Relaxed structures: Fm-3m NaH(100) on I4/mmm Sr4P2O(001)

2 cells of NaH(100) on 1 of Sr4P2O(001), with [010] along [010]; the film is strained by +0.8% and +0.8% in the plane and −0.1% along its normal. The learned potential PET-MAD placed the film on the substrate, for up to three pairs of terminations. DFT then relaxed up to 6 Å on each side of the interface, with the rest of the substrate held and the rest of the film rigid, and the same atoms of each slab alone.

The interface (16 H, 16 Na, 3 O, 6 P and 12 Sr atoms), relaxed in r2SCAN+rVV10:
53
Lattice="4.796 0 0 0 4.796 0 0 0 56" pbc="T T F"
Sr 0.003 0.01 7.55
P 2.391 2.393 8.116
O 4.795 4.795 10.142
Sr 2.397 0 10.259
Sr 4.793 2.398 10.262
P 2.398 2.398 12.47
Sr 0 0 13.106
Sr 2.398 2.398 15.498
P 0 0 16.134
Sr 2.398 0 18.289
Sr 0 2.398 18.289
O 2.398 2.398 18.289
P 0 0 20.444
Sr 2.398 2.398 21.08
Sr 0 0 23.472
P 2.398 2.398 24.108
O 0.017 0 26.345
Sr 2.414 0 26.278
Sr 4.78 2.398 26.29
P 2.333 2.398 28.43
Sr 0.17 0.001 28.974
H 0.938 0.003 31.503
Na 1.256 2.401 31.534
Na 3.39 0.003 32.002
H 3.581 2.401 31.983
H 1.127 2.402 34.204
Na 1.065 0.004 34.253
H 3.472 0.004 34.254
Na 3.522 2.402 34.252
H 1.099 0.004 36.63
Na 3.497 0.004 36.63
Na 1.099 2.402 36.63
H 3.497 2.402 36.63
Na 1.099 0.004 39.008
H 3.497 0.004 39.008
H 1.099 2.402 39.008
Na 3.497 2.402 39.008
H 1.099 0.004 41.386
Na 3.497 0.004 41.386
Na 1.099 2.402 41.386
H 3.497 2.402 41.386
Na 1.099 0.004 43.764
H 3.497 0.004 43.764
H 1.099 2.402 43.764
Na 3.497 2.402 43.764
H 1.1 0.009 46.129
Na 3.506 0.011 46.134
Na 1.108 2.409 46.134
H 3.498 2.407 46.129
Na 1.099 0.004 48.498
H 3.493 0.004 48.52
H 1.095 2.401 48.52
Na 3.498 2.402 48.498

The strained slab of Fm-3m NaH(100) alone (16 H and 16 Na atoms), relaxed in r2SCAN+rVV10:
32
Lattice="4.796 0 0 0 4.796 0 0 0 30.24" pbc="T T F"
H 1.115 0.012 6.805
Na 3.519 0.012 6.83
Na 1.115 2.41 6.816
H 3.516 2.411 6.807
Na 1.123 0.011 9.187
H 3.517 0.014 9.188
H 1.119 2.412 9.187
Na 3.524 2.408 9.185
H 1.125 0.011 11.545
Na 3.523 0.011 11.545
Na 1.125 2.409 11.545
H 3.523 2.409 11.545
Na 1.125 0.011 13.923
H 3.523 0.011 13.923
H 1.125 2.409 13.923
Na 3.523 2.409 13.923
H 1.125 0.011 16.3
Na 3.523 0.011 16.3
Na 1.125 2.409 16.3
H 3.523 2.409 16.3
Na 1.125 0.011 18.678
H 3.523 0.011 18.678
H 1.125 2.409 18.678
Na 3.523 2.409 18.678
H 1.125 0.015 21.044
Na 3.532 0.017 21.049
Na 1.134 2.415 21.049
H 3.523 2.413 21.044
Na 1.125 0.01 23.413
H 3.518 0.01 23.435
H 1.12 2.408 23.435
Na 3.523 2.408 23.413
